Relaxed point defects in Ga3F8 (I4/mmm)

Each is one defect in a periodic cell, named by the atoms that it adds and removes. Nearby atoms may have rearranged, and its site needn't be the most stable one. Unless it was free, the lattice is the bulk crystal's, which may come from another functional.

One Ga vacancy (F64Ga23, net moment 1 μB), relaxed in r2SCAN:
87
Lattice="-7.226 -7.226 0 7.226 -7.226 0 0 -14.4521 14.5319" pbc="T T T"
F 1.068 -13.532 0.521
Ga 0.192 -7.33 1.208
F -5.855 -8.712 1.685
F -0.983 -5.916 1.678
F 1.52 -6.109 1.921
Ga 0.379 -14.316 1.965
F 1.395 -8.643 2.019
F -1.125 -8.514 1.953
F 6.102 -8.258 1.975
F -0.852 -12.973 2.279
F 3.816 -12.994 2.675
F -5.116 -10.865 2.949
F 5.279 -10.716 2.992
F -3.537 -8.666 3.121
F -1.958 -10.783 3.215
F 3.687 -8.608 3.305
Ga -1.804 -5.44 3.315
F -3.465 -12.91 3.359
Ga -5.327 -9.066 3.473
Ga -1.692 -16.175 3.631
F 1.319 -14.43 3.559
Ga -5.342 -12.606 3.628
Ga -1.741 -8.988 3.69
F 2.438 -10.785 3.776
Ga 1.853 -8.913 3.807
F -0.008 -5.078 3.913
F 0.096 -16.629 4.019
Ga -1.653 -12.537 3.985
F -1.523 -7.18 4.136
F 0.078 -9.3 4.225
F 1.651 -7.124 4.323
F -1.542 -14.456 4.372
F -0.064 -12.181 4.669
F 4.592 -12.215 5.048
F -2.218 -16.856 5.344
F 2.36 -16.593 5.267
F -5.024 -11.906 5.348
Ga 3.542 -10.747 5.252
F -2.353 -9.472 5.423
F -2.517 -12.072 5.611
F 2.434 -9.262 5.612
Ga -3.708 -10.684 6.096
F 3.351 -11.225 7.035
Ga 3.505 -18.043 8.472
Ga -3.69 -18.151 8.821
F -4.985 -16.855 9.101
F -2.392 -16.869 9.118
F -2.4 -19.417 9.205
F 2.23 -19.345 9.16
F 2.247 -16.816 9.247
F 4.794 -16.796 9.209
F 2.242 -12.201 9.182
F -2.45 -12.106 9.167
F -0.088 -23.359 10.296
F -0.085 -20.077 10.335
F -0.068 -16.16 10.322
F -0.094 -12.843 10.266
F 2.018 -21.725 10.354
F -2.184 -14.502 10.351
F 2.027 -14.504 10.437
F -2.183 -21.717 10.473
Ga 1.7 -23.509 10.86
Ga 1.733 -19.909 10.877
Ga 5.334 -19.915 10.87
Ga -1.852 -16.276 10.905
Ga 5.337 -16.307 10.935
Ga 1.687 -12.72 10.916
Ga -1.859 -19.942 10.99
Ga 1.73 -16.303 10.977
F -5.795 -18.104 11.301
F -3.697 -16.529 11.335
F -1.597 -18.114 11.358
F 1.435 -18.119 11.426
F 5.642 -18.108 11.383
F 3.529 -19.774 11.454
F -3.695 -19.721 11.451
F 3.545 -16.448 11.549
F -1.282 -23 12.637
F 1.27 -23.025 12.603
F 1.232 -20.493 12.592
F -6.06 -20.418 12.601
F 5.847 -20.434 12.591
F -1.414 -15.773 12.615
F -1.31 -20.471 12.695
F 1.188 -15.747 12.67
Ga 0.008 -21.763 13.365
Ga -0.087 -14.444 13.418
